Relaxed structures from a DFT study of cyclo[C(CF3)CHC(CF3)OSiHO] adsorbed on Rh(111)

They can include metastable forms and reference structures, such as a clean host or a free molecule. Learned potentials proposed many of the starting structures, and made any amorphous part.

A slab (C5F6H2O2Rh100Si), relaxed in rev-vdW-DF2 with the first 50 atoms held:
116
Lattice="13.4753 0 0 -6.7377 11.67 0 0 0 25" pbc="T T F"
Rh 0 1.556 6
Rh 2.695 1.556 6
Rh 5.39 1.556 6
Rh 8.085 1.556 6
Rh 10.78 1.556 6
Rh -1.347 3.89 6
Rh 1.348 3.89 6
Rh 4.043 3.89 6
Rh 6.738 3.89 6
Rh 9.433 3.89 6
Rh -2.695 6.224 6
Rh 0 6.224 6
Rh 2.695 6.224 6
Rh 5.39 6.224 6
Rh 8.085 6.224 6
Rh -4.043 8.558 6
Rh -1.347 8.558 6
Rh 1.348 8.558 6
Rh 4.043 8.558 6
Rh 6.738 8.558 6
Rh -5.39 10.892 6
Rh -2.695 10.892 6
Rh 0 10.892 6
Rh 2.695 10.892 6
Rh 5.39 10.892 6
Rh 1.348 0.778 8.2
Rh 4.043 0.778 8.2
Rh 6.738 0.778 8.2
Rh 9.433 0.778 8.2
Rh 12.128 0.778 8.2
Rh 0 3.112 8.2
Rh 2.695 3.112 8.2
Rh 5.39 3.112 8.2
Rh 8.085 3.112 8.2
Rh 10.78 3.112 8.2
Rh -1.347 5.446 8.2
Rh 1.348 5.446 8.2
Rh 4.043 5.446 8.2
Rh 6.738 5.446 8.2
Rh 9.433 5.446 8.2
Rh -2.695 7.78 8.2
Rh 0 7.78 8.2
Rh 2.695 7.78 8.2
Rh 5.39 7.78 8.2
Rh 8.085 7.78 8.2
Rh -4.043 10.114 8.2
Rh -1.347 10.114 8.2
Rh 1.348 10.114 8.2
Rh 4.043 10.114 8.2
Rh 6.738 10.114 8.2
Rh -2.687 4.668 10.348
Rh 8.078 4.665 10.348
Rh 2.695 0.003 10.356
Rh 5.395 0.006 10.357
Rh 8.088 0.01 10.367
Rh 10.775 0.01 10.363
Rh 13.469 0.003 10.358
Rh 1.34 2.334 10.361
Rh 4.052 2.334 10.362
Rh 6.768 2.32 10.401
Rh 9.433 2.326 10.402
Rh 12.105 2.326 10.388
Rh -0.009 4.661 10.366
Rh 2.695 4.666 10.357
Rh 5.401 4.659 10.369
Rh -1.35 6.999 10.359
Rh 1.346 7.001 10.355
Rh 4.043 7 10.356
Rh 6.738 6.999 10.361
Rh 9.432 6.997 10.356
Rh -2.695 9.337 10.357
Rh 0.002 9.342 10.36
Rh 5.388 9.342 10.359
Rh 8.084 9.336 10.358
Rh 2.695 9.351 10.367
Rh 0.015 1.559 12.529
Rh 2.696 1.557 12.528
Rh 5.372 1.555 12.529
Rh -1.339 3.907 12.538
Rh 1.355 3.894 12.529
Rh 4.037 3.894 12.527
Rh 6.731 3.904 12.54
Rh 9.431 3.949 12.535
Rh -2.685 6.241 12.529
Rh 0.007 6.229 12.529
Rh 2.696 6.222 12.527
Rh 5.385 6.228 12.531
Rh 8.076 6.24 12.531
Rh 1.345 8.544 12.527
Rh 4.044 8.547 12.525
Rh -4.042 8.56 12.524
Rh -1.347 8.557 12.526
Rh 6.737 8.558 12.526
Rh -5.384 10.89 12.522
Rh -2.702 10.888 12.522
Rh -0.016 10.877 12.523
Rh 2.689 10.852 12.515
Rh 5.402 10.882 12.52
Rh 10.818 1.565 12.679
Rh 8.068 1.538 12.774
C 9.222 1.005 14.651
C 10.56 1.623 14.778
Si 9.366 3.951 14.807
H 2.446 11.592 14.837
C 7.991 1.732 14.897
F 4.853 11.158 15.23
O 10.621 2.914 15.292
O 8.009 3.04 15.318
F 0.095 11.347 15.344
F 5.664 1.532 15.43
F -0.666 1.287 15.524
C 11.554 0.801 15.607
C 6.888 1.001 15.66
H 9.414 5.108 15.734
F 11.201 0.81 16.914
F 7.114 1.077 16.989

A slab (C5F6H2O2Rh100Si), relaxed in rev-vdW-DF2 with the first 50 atoms held:
116
Lattice="13.4753 0 0 -6.7377 11.67 0 0 0 25" pbc="T T F"
Rh 0 1.556 6
Rh 2.695 1.556 6
Rh 5.39 1.556 6
Rh 8.085 1.556 6
Rh 10.78 1.556 6
Rh -1.347 3.89 6
Rh 1.348 3.89 6
Rh 4.043 3.89 6
Rh 6.738 3.89 6
Rh 9.433 3.89 6
Rh -2.695 6.224 6
Rh 0 6.224 6
Rh 2.695 6.224 6
Rh 5.39 6.224 6
Rh 8.085 6.224 6
Rh -4.043 8.558 6
Rh -1.347 8.558 6
Rh 1.348 8.558 6
Rh 4.043 8.558 6
Rh 6.738 8.558 6
Rh -5.39 10.892 6
Rh -2.695 10.892 6
Rh 0 10.892 6
Rh 2.695 10.892 6
Rh 5.39 10.892 6
Rh 1.348 0.778 8.2
Rh 4.043 0.778 8.2
Rh 6.738 0.778 8.2
Rh 9.433 0.778 8.2
Rh 12.128 0.778 8.2
Rh 0 3.112 8.2
Rh 2.695 3.112 8.2
Rh 5.39 3.112 8.2
Rh 8.085 3.112 8.2
Rh 10.78 3.112 8.2
Rh -1.347 5.446 8.2
Rh 1.348 5.446 8.2
Rh 4.043 5.446 8.2
Rh 6.738 5.446 8.2
Rh 9.433 5.446 8.2
Rh -2.695 7.78 8.2
Rh 0 7.78 8.2
Rh 2.695 7.78 8.2
Rh 5.39 7.78 8.2
Rh 8.085 7.78 8.2
Rh -4.043 10.114 8.2
Rh -1.347 10.114 8.2
Rh 1.348 10.114 8.2
Rh 4.043 10.114 8.2
Rh 6.738 10.114 8.2
Rh 5.396 0 10.352
Rh 1.347 2.335 10.355
Rh 4.045 2.336 10.352
Rh 6.741 2.348 10.364
Rh 9.43 2.342 10.361
Rh 12.125 2.335 10.358
Rh -0.002 4.67 10.356
Rh 2.7 4.674 10.358
Rh 5.391 4.676 10.371
Rh 8.08 4.685 10.372
Rh 10.773 4.673 10.358
Rh -1.354 7.003 10.359
Rh 1.359 7.003 10.363
Rh 4.064 6.993 10.406
Rh 6.724 6.99 10.374
Rh 9.415 6.996 10.377
Rh -2.696 9.331 10.354
Rh 0.007 9.335 10.358
Rh 2.7 9.334 10.354
Rh 5.399 9.321 10.387
Rh 8.083 9.333 10.354
Rh -4.042 11.667 10.35
Rh 1.354 11.668 10.362
Rh 4.045 11.666 10.36
Rh 6.733 11.665 10.361
Rh 2.695 1.548 12.521
Rh 5.395 1.538 12.521
Rh 0 1.56 12.527
Rh 8.088 1.554 12.531
Rh 10.778 1.562 12.528
Rh 4.017 3.846 12.514
Rh -1.35 3.892 12.525
Rh 1.331 3.881 12.522
Rh 6.743 3.857 12.518
Rh 9.436 3.897 12.53
Rh -2.695 6.221 12.528
Rh -0.012 6.224 12.527
Rh 2.652 6.216 12.537
Rh -4.002 8.583 12.514
Rh -1.332 8.561 12.526
Rh 1.359 8.558 12.528
Rh 6.797 8.594 12.545
Rh -5.368 10.919 12.518
Rh -2.679 10.899 12.523
Rh 0.007 10.891 12.527
Rh 2.697 10.892 12.529
Rh 4.048 8.576 12.598
Rh 5.392 10.927 12.553
Rh 8.08 6.28 12.672
Rh 5.305 6.128 12.807
C 7.45 6.8 14.626
Si 5.301 8.672 14.58
C 6.365 5.8 14.676
O 7.012 8.157 14.675
H 6.682 4.773 14.9
C 4.996 6.142 14.972
F 4.381 3.836 15.253
F 2.807 5.345 15.506
O 4.659 7.374 15.467
F -3.921 7.496 15.537
H 5.291 9.813 15.534
C 4.125 5.106 15.676
F 9.02 5.376 15.712
C 8.525 6.638 15.7
F 8.001 6.872 16.933
F 4.373 5.13 17.005

A slab (C5F6H2O2Rh100Si), relaxed in rev-vdW-DF2 with the first 50 atoms held:
116
Lattice="13.4753 0 0 -6.7377 11.67 0 0 0 25" pbc="T T F"
Rh 0 1.556 6
Rh 2.695 1.556 6
Rh 5.39 1.556 6
Rh 8.085 1.556 6
Rh 10.78 1.556 6
Rh -1.347 3.89 6
Rh 1.348 3.89 6
Rh 4.043 3.89 6
Rh 6.738 3.89 6
Rh 9.433 3.89 6
Rh -2.695 6.224 6
Rh 0 6.224 6
Rh 2.695 6.224 6
Rh 5.39 6.224 6
Rh 8.085 6.224 6
Rh -4.043 8.558 6
Rh -1.347 8.558 6
Rh 1.348 8.558 6
Rh 4.043 8.558 6
Rh 6.738 8.558 6
Rh -5.39 10.892 6
Rh -2.695 10.892 6
Rh 0 10.892 6
Rh 2.695 10.892 6
Rh 5.39 10.892 6
Rh 1.348 0.778 8.2
Rh 4.043 0.778 8.2
Rh 6.738 0.778 8.2
Rh 9.433 0.778 8.2
Rh 12.128 0.778 8.2
Rh 0 3.112 8.2
Rh 2.695 3.112 8.2
Rh 5.39 3.112 8.2
Rh 8.085 3.112 8.2
Rh 10.78 3.112 8.2
Rh -1.347 5.446 8.2
Rh 1.348 5.446 8.2
Rh 4.043 5.446 8.2
Rh 6.738 5.446 8.2
Rh 9.433 5.446 8.2
Rh -2.695 7.78 8.2
Rh 0 7.78 8.2
Rh 2.695 7.78 8.2
Rh 5.39 7.78 8.2
Rh 8.085 7.78 8.2
Rh -4.043 10.114 8.2
Rh -1.347 10.114 8.2
Rh 1.348 10.114 8.2
Rh 4.043 10.114 8.2
Rh 6.738 10.114 8.2
Rh 4.031 2.349 10.334
Rh 0.003 0.002 10.357
Rh 2.705 0.003 10.362
Rh 10.776 0.002 10.361
Rh 1.347 2.337 10.358
Rh 6.733 2.33 10.355
Rh 9.41 2.327 10.388
Rh 12.124 2.336 10.353
Rh 0.001 4.674 10.357
Rh 2.702 4.669 10.364
Rh 5.404 4.659 10.39
Rh 8.071 4.659 10.388
Rh 10.772 4.666 10.36
Rh -1.343 7.011 10.363
Rh 1.348 7.011 10.362
Rh 4.048 6.998 10.36
Rh 6.74 6.999 10.362
Rh 9.431 6.999 10.363
Rh -5.387 9.336 10.358
Rh -2.69 9.34 10.363
Rh 2.694 9.338 10.358
Rh 5.392 9.337 10.356
Rh 0 9.352 10.384
Rh -1.33 11.646 10.354
Rh 1.337 11.665 10.37
Rh 5.315 1.522 12.462
Rh 0 1.557 12.527
Rh 2.677 1.561 12.528
Rh 10.809 1.567 12.523
Rh -1.334 3.897 12.526
Rh 1.346 3.895 12.529
Rh 4.019 3.897 12.537
Rh 9.474 3.91 12.531
Rh -2.679 6.239 12.532
Rh 0.006 6.227 12.529
Rh 2.695 6.232 12.53
Rh 5.386 6.248 12.536
Rh 8.104 6.249 12.54
Rh -4.04 8.562 12.532
Rh -1.346 8.569 12.54
Rh 1.348 8.556 12.53
Rh 4.052 8.555 12.521
Rh 6.745 8.568 12.53
Rh -5.387 10.893 12.527
Rh -2.694 10.882 12.542
Rh 2.72 10.876 12.516
Rh 5.405 10.894 12.523
Rh 8.137 1.534 12.554
Rh 6.766 3.946 12.743
Rh 0.019 10.92 12.766
Si 6.256 2.376 14.332
H 6.934 4.017 14.42
O 7.511 1.248 14.75
C 0.241 11.567 14.792
F 2.531 10.869 15.14
C -1.087 11.496 15.454
F 0.937 9.442 15.633
C 1.256 10.756 15.614
O 5.305 2.207 15.714
H -1.48 10.5 15.658
C 4.959 0.897 15.911
F 2.638 1.351 15.865
C 3.624 0.773 16.606
F -3.458 11.153 16.807
F 1.298 11.181 16.898
F 3.637 1.398 17.804

A slab (C5F6H2O2Rh100Si), relaxed in rev-vdW-DF2 with the first 50 atoms held:
116
Lattice="13.4753 0 0 -6.7377 11.67 0 0 0 25" pbc="T T F"
Rh 0 1.556 6
Rh 2.695 1.556 6
Rh 5.39 1.556 6
Rh 8.085 1.556 6
Rh 10.78 1.556 6
Rh -1.347 3.89 6
Rh 1.348 3.89 6
Rh 4.043 3.89 6
Rh 6.738 3.89 6
Rh 9.433 3.89 6
Rh -2.695 6.224 6
Rh 0 6.224 6
Rh 2.695 6.224 6
Rh 5.39 6.224 6
Rh 8.085 6.224 6
Rh -4.043 8.558 6
Rh -1.347 8.558 6
Rh 1.348 8.558 6
Rh 4.043 8.558 6
Rh 6.738 8.558 6
Rh -5.39 10.892 6
Rh -2.695 10.892 6
Rh 0 10.892 6
Rh 2.695 10.892 6
Rh 5.39 10.892 6
Rh 1.348 0.778 8.2
Rh 4.043 0.778 8.2
Rh 6.738 0.778 8.2
Rh 9.433 0.778 8.2
Rh 12.128 0.778 8.2
Rh 0 3.112 8.2
Rh 2.695 3.112 8.2
Rh 5.39 3.112 8.2
Rh 8.085 3.112 8.2
Rh 10.78 3.112 8.2
Rh -1.347 5.446 8.2
Rh 1.348 5.446 8.2
Rh 4.043 5.446 8.2
Rh 6.738 5.446 8.2
Rh 9.433 5.446 8.2
Rh -2.695 7.78 8.2
Rh 0 7.78 8.2
Rh 2.695 7.78 8.2
Rh 5.39 7.78 8.2
Rh 8.085 7.78 8.2
Rh -4.043 10.114 8.2
Rh -1.347 10.114 8.2
Rh 1.348 10.114 8.2
Rh 4.043 10.114 8.2
Rh 6.738 10.114 8.2
Rh -0.002 9.339 10.35
Rh 5.383 0.003 10.351
Rh 8.087 0.009 10.351
Rh 10.789 0 10.36
Rh -1.342 2.327 10.361
Rh 1.348 2.327 10.359
Rh 4.037 2.328 10.36
Rh 6.739 2.346 10.358
Rh 9.433 2.345 10.361
Rh -2.697 4.67 10.357
Rh 0 4.666 10.357
Rh 2.697 4.665 10.356
Rh 5.396 4.678 10.361
Rh 8.085 4.679 10.361
Rh -4.048 7.014 10.378
Rh -1.353 7.001 10.358
Rh 1.347 7.002 10.356
Rh 4.05 7.002 10.354
Rh 6.744 7.023 10.398
Rh -2.7 9.339 10.352
Rh 2.698 9.338 10.355
Rh 5.395 9.336 10.359
Rh 8.074 9.331 10.384
Rh -6.721 11.654 10.387
Rh -4.067 11.655 10.395
Rh 0.014 1.561 12.535
Rh 2.695 1.566 12.537
Rh 5.402 1.571 12.521
Rh 8.086 1.563 12.527
Rh 10.775 1.566 12.525
Rh -1.34 3.881 12.527
Rh 1.35 3.889 12.527
Rh 4.04 3.88 12.53
Rh 6.742 3.903 12.533
Rh 9.432 3.895 12.532
Rh -2.67 6.202 12.534
Rh 0.006 6.22 12.524
Rh 2.685 6.212 12.52
Rh 5.369 6.204 12.536
Rh 3.999 8.544 12.506
Rh -3.982 8.568 12.529
Rh -1.315 8.558 12.515
Rh 1.341 8.561 12.521
Rh -2.652 10.916 12.508
Rh 0.012 10.9 12.519
Rh 2.682 10.903 12.514
Rh 5.368 10.922 12.508
Rh 8.093 6.233 12.624
Rh 6.626 8.56 12.705
Rh -5.366 10.841 12.833
Si 8.501 7.301 14.65
O -4.098 8.87 14.687
C 6.512 8.941 14.79
C -4.734 10.118 14.754
C 7.313 10.199 14.776
F 4.57 10.309 15.201
H 6.871 11.09 15.23
F 4.299 8.134 15.319
F -2.622 11.087 15.332
O 7.122 7.846 15.438
C 5.184 9.136 15.537
F 2.315 0.618 15.69
H 9.265 6.55 15.684
C -3.934 11.028 15.676
F 5.399 9.191 16.87
F -3.986 10.555 16.945
